Relaxed crystal structures

UFe2Si2 (I4/mmm), no spin, relaxed in r2SCAN:
{"group": "I4/mmm", "cell": {"a": 3.932, "c": 9.154}, "sites": [["U", "2a", 0, 0, 0], ["Fe", "4d", 0, 0.5, 0.25], ["Si", "4e", 0, 0, 0.3682]]}

UFe2GeSi (I4mm), relaxed in r2SCAN:
{"group": "I4mm", "cell": {"a": 4, "c": 10.178}, "sites": [["U", "2a", 0, 0, 0], ["Fe", "4b", 0, 0.5, 0.2581], ["Si", "2a", 0, 0, 0.3839], ["Ge", "2a", 0, 0, 0.6202]]}

UFe2As2 (I4/mmm), relaxed in r2SCAN:
{"group": "I4/mmm", "cell": {"a": 3.659, "c": 12.924}, "sites": [["U", "2a", 0, 0, 0], ["Fe", "4d", 0, 0.5, 0.25], ["As", "4e", 0, 0, 0.3786]]}

UFe2As2 (I4/mmm), no spin, relaxed in r2SCAN:
{"group": "I4/mmm", "cell": {"a": 3.951, "c": 9.637}, "sites": [["U", "2a", 0, 0, 0], ["Fe", "4d", 0, 0.5, 0.25], ["As", "4e", 0, 0, 0.3718]]}

U2Fe4GeSi3 (Amm2), relaxed in r2SCAN:
{"group": "Amm2", "cell": {"a": 5.63, "b": 5.635, "c": 10.067}, "sites": [["U", "2a", 0, 0, 0], ["U", "2b", 0.5, 0, 0.5028], ["Fe", "8f", 0.258, 0.2421, 0.2552], ["Si", "2a", 0, 0, 0.3835], ["Ge", "2a", 0, 0, 0.6235], ["Si", "2b", 0.5, 0, 0.8847], ["Si", "2b", 0.5, 0, 0.1172]]}
